Relaxed structures: P6/mmm LaZn5(0001) on Fm-3m Ar(111)

4 cells of LaZn5(0001) on 9 of Ar(111), with [2-1-10] along [10-1]; the film is strained by +1.5% and +1.5% in the plane and −1.3% along its normal. The learned potential PET-MAD placed the film on the substrate, for up to three pairs of terminations. DFT then relaxed up to 6 Å on each side of the interface, with the rest of the substrate held and the rest of the film rigid, and the same atoms of each slab alone.

The interface (63 Ar, 12 La and 60 Zn atoms), relaxed in r2SCAN+rVV10:
135
Lattice="10.981 0 0 -5.4905 9.5098 0 0 0 46.08" pbc="T T F"
Ar 1.796 3.157 6.646
Ar 5.457 3.157 6.646
Ar 9.117 3.157 6.646
Ar -0.034 6.327 6.646
Ar 3.626 6.327 6.646
Ar 7.287 6.327 6.646
Ar -1.864 9.497 6.646
Ar 1.796 9.497 6.646
Ar 5.457 9.497 6.646
Ar 1.788 1.038 9.735
Ar 5.448 1.038 9.735
Ar 9.108 1.038 9.735
Ar -0.042 4.208 9.735
Ar 3.618 4.208 9.735
Ar 7.278 4.208 9.735
Ar -1.873 7.378 9.735
Ar 1.788 7.378 9.735
Ar 5.448 7.378 9.735
Ar 0 2.113 12.875
Ar 3.66 2.113 12.875
Ar 7.321 2.113 12.875
Ar -1.83 5.283 12.875
Ar 1.83 5.283 12.875
Ar 5.491 5.283 12.875
Ar -3.66 8.453 12.875
Ar 0 8.453 12.875
Ar 3.66 8.453 12.875
Ar 0 0 15.863
Ar 3.66 0 15.863
Ar 7.321 0 15.863
Ar -1.83 3.17 15.863
Ar 1.83 3.17 15.863
Ar 5.49 3.17 15.863
Ar -3.66 6.34 15.863
Ar 0 6.34 15.863
Ar 3.66 6.34 15.863
Ar 1.83 1.057 18.852
Ar 5.49 1.057 18.852
Ar 9.151 1.057 18.852
Ar 0 4.227 18.852
Ar 3.66 4.227 18.852
Ar 7.321 4.227 18.852
Ar -1.83 7.396 18.852
Ar 1.83 7.396 18.852
Ar 5.49 7.396 18.852
Ar -0.026 8.491 21.843
Ar 3.734 2.217 21.936
Ar 7.304 2.203 21.91
Ar -1.867 5.32 21.91
Ar 1.879 5.32 21.913
Ar -3.687 8.433 21.93
Ar 3.689 8.442 21.908
Ar 0.02 2.163 21.977
Ar 5.478 5.324 23.162
Ar 3.645 0.064 24.816
Ar 7.317 0.074 24.797
Ar -0.01 6.378 24.832
Ar -1.855 3.243 25.041
Ar 1.916 3.279 25.001
Ar 5.449 9.467 25.01
Ar 5.488 2.861 25.881
Ar -3.353 6.593 25.879
Ar 3.317 6.601 25.873
Zn 2.663 0.627 29.079
Zn 8.156 0.619 29.078
Zn 2.698 3.767 29.1
Zn 8.192 3.775 29.103
Zn -0.08 5.382 29.078
Zn 5.414 5.375 29.129
Zn -0.04 8.524 29.076
Zn 5.446 8.535 29.1
La -0.064 2.2 29.168
La 5.43 2.201 29.161
La 2.691 6.947 29.159
La -2.812 6.953 29.161
Zn 2.682 2.194 31.205
Zn 8.175 2.193 31.203
Zn -1.429 4.578 31.204
Zn 1.306 4.577 31.18
Zn 4.049 4.572 31.214
Zn 6.806 4.573 31.195
Zn -0.062 6.954 31.196
Zn 5.428 6.96 31.213
Zn -4.176 9.334 31.204
Zn -1.434 9.33 31.17
Zn 1.31 9.33 31.195
Zn 4.052 9.333 31.182
Zn 2.69 0.61 33.27
Zn 8.176 0.61 33.27
La -0.062 2.198 33.275
La 5.428 2.198 33.27
Zn 2.675 3.785 33.272
Zn 8.171 3.784 33.272
Zn -0.056 5.368 33.27
Zn 5.433 5.367 33.275
La -2.806 6.954 33.271
La 2.682 6.954 33.271
Zn -0.068 8.542 33.266
Zn 5.424 8.543 33.272
Zn 2.683 2.198 35.345
Zn 8.174 2.198 35.345
Zn -1.433 4.574 35.344
Zn 1.31 4.578 35.344
Zn 4.057 4.574 35.344
Zn 6.801 4.578 35.344
Zn -0.062 6.953 35.345
Zn 5.428 6.953 35.345
Zn -4.179 9.329 35.344
Zn -1.435 9.333 35.344
Zn 1.312 9.329 35.344
Zn 4.056 9.333 35.344
Zn 2.683 0.613 37.356
Zn 8.174 0.613 37.356
La -0.061 2.2 37.444
La 5.43 2.2 37.444
Zn 2.68 3.785 37.353
Zn 8.171 3.785 37.353
Zn -0.062 5.368 37.356
Zn 5.429 5.368 37.356
La -2.806 6.955 37.444
La 2.685 6.955 37.444
Zn -0.065 8.54 37.353
Zn 5.426 8.54 37.353
Zn 2.684 2.196 39.468
Zn 8.175 2.196 39.468
Zn -1.44 4.571 39.468
Zn 1.311 4.582 39.471
Zn 4.05 4.571 39.468
Zn 6.801 4.582 39.471
Zn -0.061 6.951 39.468
Zn 5.429 6.951 39.468
Zn -4.186 9.326 39.468
Zn -1.434 9.337 39.471
Zn 1.305 9.326 39.468
Zn 4.056 9.337 39.471

The strained slab of P6/mmm LaZn5(0001) alone (12 La and 60 Zn atoms), relaxed in r2SCAN+rVV10:
72
Lattice="10.981 0 0 -5.4905 9.5098 0 0 0 24" pbc="T T F"
Zn 2.667 0.628 6.77
Zn 8.157 0.628 6.77
La -0.061 2.204 6.845
La 5.429 2.204 6.845
Zn 2.701 3.779 6.77
Zn 8.191 3.779 6.77
Zn -0.078 5.383 6.77
Zn 5.412 5.383 6.77
La -2.807 6.958 6.845
La 2.684 6.958 6.845
Zn -0.045 8.534 6.77
Zn 5.446 8.534 6.77
Zn 2.684 2.204 8.879
Zn 8.174 2.204 8.879
Zn -1.434 4.581 8.879
Zn 1.311 4.581 8.859
Zn 4.057 4.581 8.879
Zn 6.802 4.581 8.86
Zn -0.061 6.958 8.879
Zn 5.429 6.958 8.879
Zn -4.179 9.336 8.879
Zn -1.434 9.336 8.859
Zn 1.312 9.336 8.879
Zn 4.056 9.336 8.859
Zn 2.687 0.618 10.945
Zn 8.177 0.618 10.945
Zn 2.681 3.79 10.945
Zn 8.172 3.79 10.945
Zn -0.058 5.372 10.945
Zn 5.432 5.372 10.945
Zn -0.064 8.545 10.945
Zn 5.426 8.545 10.945
La -0.061 2.204 10.952
La 5.429 2.204 10.952
La -2.807 6.958 10.952
La 2.684 6.958 10.952
Zn 2.684 2.203 13.019
Zn 8.175 2.203 13.019
Zn -1.432 4.579 13.018
Zn 1.311 4.583 13.018
Zn 4.058 4.579 13.018
Zn 6.802 4.583 13.018
Zn -0.061 6.958 13.019
Zn 5.429 6.958 13.019
Zn -4.178 9.334 13.018
Zn -1.434 9.338 13.018
Zn 1.313 9.334 13.018
Zn 4.057 9.338 13.018
Zn 2.684 0.617 15.03
Zn 8.175 0.617 15.03
Zn 2.681 3.79 15.027
Zn 8.172 3.79 15.027
Zn -0.061 5.372 15.03
Zn 5.429 5.372 15.03
Zn -0.064 8.544 15.027
Zn 5.427 8.544 15.027
La -0.06 2.205 15.118
La 5.431 2.205 15.118
La -2.805 6.96 15.118
La 2.686 6.96 15.118
Zn 2.685 2.201 17.142
Zn 8.175 2.201 17.142
Zn -1.439 4.576 17.142
Zn 1.312 4.587 17.145
Zn 4.051 4.576 17.142
Zn 6.802 4.587 17.145
Zn -0.06 6.955 17.142
Zn 5.43 6.955 17.142
Zn -4.185 9.331 17.142
Zn -1.433 9.342 17.145
Zn 1.306 9.331 17.142
Zn 4.057 9.342 17.145

The interface (63 Ar, 12 La and 60 Zn atoms), relaxed in r2SCAN+rVV10:
135
Lattice="10.981 0 0 -5.4905 9.5098 0 0 0 46.08" pbc="T T F"
Ar 1.796 3.157 6.856
Ar 5.457 3.157 6.856
Ar 9.117 3.157 6.856
Ar -0.034 6.327 6.856
Ar 3.626 6.327 6.856
Ar 7.287 6.327 6.856
Ar -1.864 9.497 6.856
Ar 1.796 9.497 6.856
Ar 5.457 9.497 6.856
Ar 1.788 1.038 9.945
Ar 5.448 1.038 9.945
Ar 9.108 1.038 9.945
Ar -0.042 4.208 9.945
Ar 3.618 4.208 9.945
Ar 7.278 4.208 9.945
Ar -1.873 7.378 9.945
Ar 1.788 7.378 9.945
Ar 5.448 7.378 9.945
Ar 0 2.113 13.085
Ar 3.66 2.113 13.085
Ar 7.321 2.113 13.085
Ar -1.83 5.283 13.085
Ar 1.83 5.283 13.085
Ar 5.491 5.283 13.085
Ar -3.66 8.453 13.085
Ar 0 8.453 13.085
Ar 3.66 8.453 13.085
Ar 0 0 16.073
Ar 3.66 0 16.073
Ar 7.321 0 16.073
Ar -1.83 3.17 16.073
Ar 1.83 3.17 16.073
Ar 5.49 3.17 16.073
Ar -3.66 6.34 16.073
Ar 0 6.34 16.073
Ar 3.66 6.34 16.073
Ar 1.83 1.057 19.062
Ar 5.49 1.057 19.062
Ar 9.151 1.057 19.062
Ar 0 4.227 19.062
Ar 3.66 4.227 19.062
Ar 7.321 4.227 19.062
Ar -1.83 7.396 19.062
Ar 1.83 7.396 19.062
Ar 5.49 7.396 19.062
Ar 0.3 2.272 22.185
Ar 7.606 2.273 22.185
Ar -1.548 5.438 22.159
Ar 2.115 5.431 22.187
Ar 5.777 5.439 22.187
Ar -3.365 8.622 22.183
Ar 0.28 8.614 22.187
Ar 3.946 8.607 22.171
Ar 3.962 2.28 22.282
Ar 0.346 0.191 25.227
Ar 7.675 0.187 25.227
Ar -1.476 3.365 25.209
Ar -3.309 6.531 25.21
Ar 0.346 6.53 25.218
Ar 4.008 6.536 25.225
Ar 4.014 0.175 25.349
Ar 5.865 3.373 25.344
Ar 2.169 3.374 25.354
Zn -0.107 1.516 28.874
Zn 2.644 1.531 28.916
Zn 5.409 1.546 28.88
Zn 8.144 1.533 28.909
Zn -1.458 3.912 28.906
Zn 4.03 3.912 28.913
Zn -2.829 6.302 28.871
Zn -0.1 6.285 28.904
Zn 2.636 6.266 28.877
Zn 5.403 6.279 28.909
Zn -4.218 8.66 28.909
Zn 1.264 8.659 28.909
La 1.269 3.9 30.838
La 6.792 3.921 30.838
La 4.008 8.645 30.839
La -1.468 8.677 30.838
Zn 1.278 0.715 31.031
Zn 6.793 0.736 31.029
Zn 9.494 2.317 31.032
Zn 4.015 2.353 31.027
Zn -1.436 5.5 31.035
Zn 4.045 5.467 31.031
Zn 1.24 7.08 31.032
Zn 6.75 7.1 31.033
Zn 5.394 1.53 33.047
Zn -2.842 6.285 33.049
Zn 2.651 6.287 33.044
Zn -0.093 1.534 33.052
Zn 2.651 1.531 33.063
Zn 8.138 1.533 33.075
Zn -1.468 3.908 33.068
Zn 4.021 3.908 33.076
Zn -0.094 6.285 33.081
Zn 5.394 6.287 33.071
Zn -4.212 8.664 33.077
Zn 1.277 8.663 33.067
Zn 1.275 0.737 35.13
Zn 6.765 0.737 35.13
Zn 4.025 2.323 35.13
Zn 9.515 2.323 35.13
La 1.277 3.91 35.114
La 6.768 3.91 35.114
Zn -1.47 5.492 35.13
Zn 4.02 5.492 35.13
Zn 1.279 7.077 35.13
Zn 6.77 7.077 35.13
La -1.468 8.665 35.114
La 4.023 8.665 35.114
Zn -0.098 1.527 37.188
Zn 2.652 1.53 37.184
Zn 5.392 1.527 37.188
Zn 8.142 1.53 37.184
Zn -1.473 3.908 37.188
Zn 4.017 3.908 37.188
Zn -2.843 6.282 37.188
Zn -0.094 6.285 37.184
Zn 2.647 6.282 37.188
Zn 5.397 6.285 37.184
Zn -4.218 8.663 37.188
Zn 1.272 8.663 37.188
Zn 1.281 0.742 39.249
Zn 6.772 0.742 39.249
La 1.277 3.909 39.191
La 6.768 3.909 39.191
Zn -1.464 5.497 39.249
Zn 4.027 5.497 39.249
La -1.468 8.664 39.191
La 4.023 8.664 39.191
Zn 4.022 2.322 39.253
Zn 9.512 2.322 39.253
Zn 1.277 7.077 39.253
Zn 6.767 7.077 39.253

The strained slab of P6/mmm LaZn5(0001) alone (12 La and 60 Zn atoms), relaxed in r2SCAN+rVV10:
72
Lattice="10.981 0 0 -5.4905 9.5098 0 0 0 24" pbc="T T F"
Zn -0.094 1.533 6.774
Zn 2.651 1.532 6.802
Zn 5.397 1.533 6.774
Zn 8.141 1.532 6.802
Zn -1.466 3.91 6.802
Zn 4.024 3.91 6.802
Zn -2.839 6.288 6.774
Zn -0.095 6.287 6.802
Zn 2.651 6.288 6.774
Zn 5.396 6.287 6.802
Zn -4.211 8.665 6.802
Zn 1.279 8.665 6.802
La 1.278 3.909 8.739
La 6.768 3.909 8.739
La -1.468 8.664 8.739
La 4.023 8.664 8.739
Zn 1.301 0.726 8.92
Zn 6.792 0.726 8.92
Zn 4 2.337 8.919
Zn 9.49 2.337 8.919
Zn -1.444 5.481 8.92
Zn 4.046 5.481 8.92
Zn 1.254 7.092 8.919
Zn 6.745 7.092 8.919
Zn -0.095 1.532 10.936
Zn 5.396 1.532 10.936
Zn -2.84 6.287 10.936
Zn 2.651 6.287 10.936
Zn 2.65 1.532 10.964
Zn 8.14 1.532 10.964
Zn -1.467 3.909 10.964
Zn 4.023 3.909 10.964
Zn -0.095 6.287 10.964
Zn 5.395 6.287 10.964
Zn -4.213 8.664 10.964
Zn 1.278 8.664 10.964
Zn 1.276 0.738 13.023
Zn 6.766 0.738 13.023
Zn 4.025 2.323 13.023
Zn 9.516 2.323 13.023
La 1.278 3.911 13.006
La 6.769 3.911 13.006
Zn -1.47 5.492 13.023
Zn 4.021 5.492 13.023
Zn 1.28 7.078 13.023
Zn 6.771 7.078 13.023
La -1.467 8.666 13.006
La 4.023 8.666 13.006
Zn -0.097 1.527 15.08
Zn 2.652 1.531 15.076
Zn 5.393 1.527 15.08
Zn 8.143 1.531 15.076
Zn -1.473 3.909 15.081
Zn 4.018 3.909 15.081
Zn -2.843 6.282 15.08
Zn -0.093 6.286 15.076
Zn 2.648 6.282 15.08
Zn 5.397 6.286 15.076
Zn -4.218 8.664 15.081
Zn 1.273 8.664 15.081
Zn 1.282 0.743 17.141
Zn 6.773 0.743 17.141
Zn 4.022 2.323 17.145
Zn 9.513 2.323 17.145
La 1.278 3.91 17.083
La 6.769 3.91 17.083
Zn -1.463 5.498 17.141
Zn 4.027 5.498 17.141
Zn 1.277 7.078 17.145
Zn 6.768 7.078 17.145
La -1.467 8.665 17.083
La 4.023 8.665 17.083
